Relaxed structures: Fm-3m KBr(100) on F-43m BeSe(100)

5 cells of KBr(100) on 8 of BeSe(100), with [031] along [001]; the film is strained by −0.4% and −0.4% in the plane and +0.3% along its normal. The learned potential PET-MAD placed the film on the substrate, for up to three pairs of terminations. DFT then relaxed up to 6 Å on each side of the interface, with the rest of the substrate held and the rest of the film rigid, and the same atoms of each slab alone.

The interface (56 Be, 30 Br, 30 K and 56 Se atoms), relaxed in r2SCAN+rVV10:
172
Lattice="7.291 7.291 0 -7.291 7.291 0 0 0 51.2" pbc="T T F"
Se -1.826 3.645 6.625
Se -5.472 7.29 6.625
Se 1.819 7.29 6.625
Se -1.826 10.936 6.625
Be -3.177 3.644 8.173
Be -0.479 3.645 8.175
Be -6.823 7.29 8.173
Be -4.125 7.29 8.175
Be 0.468 7.29 8.173
Be 3.166 7.29 8.175
Be -3.177 10.935 8.173
Be -0.479 10.936 8.175
Se 0.001 1.821 9.329
Se -3.645 5.467 9.329
Se -0.004 5.468 9.331
Se 3.646 5.466 9.329
Se -3.649 9.113 9.331
Se 0.001 9.112 9.329
Se 3.642 9.113 9.331
Se -0.004 12.759 9.331
Be 1.821 1.847 10.631
Be 1.821 5.441 10.626
Be -1.825 5.493 10.631
Be 5.466 5.493 10.631
Be -1.824 9.086 10.626
Be 1.821 9.138 10.631
Be 5.467 9.086 10.626
Be 1.821 12.732 10.626
Se -1.822 3.642 11.898
Se 1.824 3.645 11.921
Se -5.468 7.287 11.898
Se -1.822 7.291 11.921
Se 1.823 7.287 11.898
Se 5.469 7.291 11.921
Se -1.822 10.933 11.898
Se 1.824 10.936 11.921
Be 0 0 13.188
Be -3.646 3.646 13.188
Be 0 3.646 13.188
Be 3.645 3.646 13.188
Be -3.645 7.291 13.188
Be 0 7.291 13.188
Be 3.645 7.291 13.188
Be 0 10.937 13.188
Se 0 1.823 14.477
Se -3.646 5.468 14.477
Se 0 5.468 14.477
Se 3.645 5.468 14.477
Se -3.646 9.114 14.477
Se 0 9.114 14.477
Se 3.646 9.114 14.477
Se 0 12.759 14.477
Be -1.823 1.823 15.766
Be 1.823 1.823 15.766
Be -5.468 5.468 15.766
Be -1.823 5.468 15.766
Be 1.823 5.468 15.766
Be 5.468 5.468 15.766
Be -1.823 9.114 15.766
Be 1.823 9.114 15.766
Se -1.823 3.646 17.055
Se 1.823 3.646 17.055
Se -5.468 7.291 17.055
Se -1.823 7.291 17.055
Se 1.823 7.291 17.055
Se 5.468 7.291 17.055
Se -1.823 10.937 17.055
Se 1.823 10.937 17.055
Be 0 0 18.344
Be -3.646 3.646 18.344
Be 0 3.646 18.344
Be 3.645 3.645 18.344
Be -3.645 7.291 18.344
Be 0 7.291 18.344
Be 3.645 7.291 18.344
Be 0 10.937 18.344
Se -0.004 1.821 19.636
Se -3.646 5.468 19.637
Se -0.001 5.469 19.617
Se 3.643 5.469 19.638
Se -3.645 9.114 19.614
Se 0.006 9.115 19.637
Se 3.643 9.113 19.621
Se 0.002 12.759 19.617
Be -1.797 5.469 20.908
Be 1.794 5.469 20.912
Be -5.445 9.11 20.902
Be -1.844 9.116 20.9
Be 1.85 9.115 20.92
Be 5.44 9.109 20.913
Be -1.798 12.758 20.906
Be 1.8 12.759 20.911
Se -1.825 3.644 22.212
Se 1.817 3.637 22.202
Se -5.466 7.29 22.212
Se -1.819 7.299 22.202
Se 1.819 7.291 22.226
Se 5.464 7.282 22.218
Se -1.818 10.935 22.204
Se 1.828 10.943 22.229
Be -0.001 0.458 23.38
Be -0.006 3.169 23.376
Be -3.636 4.113 23.4
Be 3.644 4.098 23.359
Be -3.636 6.847 23.379
Be 3.642 6.799 23.387
Be -0.009 7.763 23.392
Be 0 10.49 23.394
Se 0.027 1.817 24.916
Se 3.606 5.436 24.916
Se -3.562 5.488 24.918
Se -0.061 9.125 24.927
Br 0.095 12.284 28.015
Br -2.813 3.493 28.142
Br 1.608 2.077 28.233
K 0.104 4.97 28.218
K -4.283 6.423 28.208
Br -1.382 7.867 28.201
K 5.947 7.906 28.161
K 1.537 9.363 28.17
K -2.799 10.833 28.166
Br 3.002 6.479 28.277
K -2.809 3.51 31.426
K -1.356 7.895 31.446
Br 5.953 7.894 31.433
Br 1.554 9.368 31.436
Br -2.798 10.822 31.435
K 0.104 12.276 31.392
K 1.579 2.067 31.461
Br 0.103 4.977 31.459
Br -4.273 6.425 31.451
K 3.022 6.448 31.477
Br 1.567 2.065 34.715
Br -2.808 3.523 34.715
K 0.109 4.982 34.715
K -4.266 6.44 34.715
Br 3.025 6.44 34.715
Br -1.35 7.898 34.715
K 5.941 7.898 34.715
K 1.567 9.356 34.715
K -2.808 10.814 34.715
Br 0.108 12.272 34.715
K 1.567 2.065 37.999
K -2.808 3.523 37.999
Br 0.109 4.982 37.999
Br -4.266 6.44 37.999
K 3.025 6.44 37.999
K -1.35 7.898 37.999
Br 5.941 7.898 37.999
Br 1.567 9.356 37.999
Br -2.808 10.814 37.999
K 0.108 12.272 37.999
Br 1.563 2.065 41.277
Br -2.812 3.523 41.277
K 0.12 4.99 41.287
K -4.254 6.448 41.287
Br 3.021 6.44 41.277
Br -1.354 7.898 41.277
K 5.953 7.907 41.287
K 1.578 9.365 41.287
K -2.796 10.823 41.287
Br 0.104 12.273 41.277
K 1.568 2.066 44.548
K -2.807 3.524 44.548
K 3.026 6.441 44.548
K -1.349 7.899 44.548
K 0.11 12.273 44.548
Br 0.109 4.981 44.565
Br -4.266 6.439 44.565
Br 5.942 7.898 44.565
Br 1.567 9.356 44.565
Br -2.807 10.814 44.565

The strained slab of Fm-3m KBr(100) alone (30 Br and 30 K atoms), relaxed in r2SCAN+rVV10:
60
Lattice="7.291 7.291 0 -7.291 7.291 0 0 0 30.24" pbc="T T F"
Br 1.58 2.089 6.92
Br -2.794 3.549 6.922
K 0.124 4.999 6.946
K -4.252 6.46 6.945
Br 3.033 6.47 6.914
Br -1.337 7.93 6.913
K 5.95 7.916 6.938
K 1.578 9.388 6.946
K -2.799 10.839 6.935
Br 0.123 12.295 6.913
K 1.586 2.078 10.193
K -2.794 3.532 10.194
Br 0.119 5.001 10.208
Br -4.255 6.447 10.211
K 3.036 6.457 10.19
K -1.342 7.907 10.192
Br 5.964 7.916 10.207
Br 1.575 9.368 10.212
Br -2.8 10.835 10.203
K 0.12 12.281 10.193
Br 1.57 2.069 13.478
Br -2.805 3.528 13.478
K 0.111 4.986 13.478
K -4.263 6.444 13.478
Br 3.028 6.444 13.478
Br -1.347 7.902 13.478
K 5.944 7.902 13.478
K 1.57 9.36 13.478
K -2.805 10.818 13.478
Br 0.111 12.277 13.478
K 1.57 2.069 16.761
K -2.805 3.528 16.761
Br 0.111 4.986 16.761
Br -4.263 6.444 16.761
K 3.028 6.444 16.761
K -1.347 7.902 16.761
Br 5.944 7.902 16.761
Br 1.57 9.36 16.761
Br -2.805 10.818 16.761
K 0.111 12.277 16.761
Br 1.566 2.069 20.039
Br -2.809 3.528 20.039
K 0.123 4.994 20.049
Br 3.024 6.444 20.039
K -4.251 6.453 20.049
Br -1.351 7.902 20.039
K 5.956 7.911 20.049
K 1.581 9.369 20.049
K -2.793 10.827 20.049
Br 0.107 12.277 20.039
K 1.571 2.07 23.311
K -2.804 3.528 23.311
Br 0.112 4.985 23.327
Br -4.263 6.444 23.327
K 3.029 6.445 23.311
K -1.346 7.903 23.311
Br 5.945 7.902 23.327
Br 1.57 9.36 23.327
Br -2.804 10.818 23.327
K 0.113 12.278 23.311
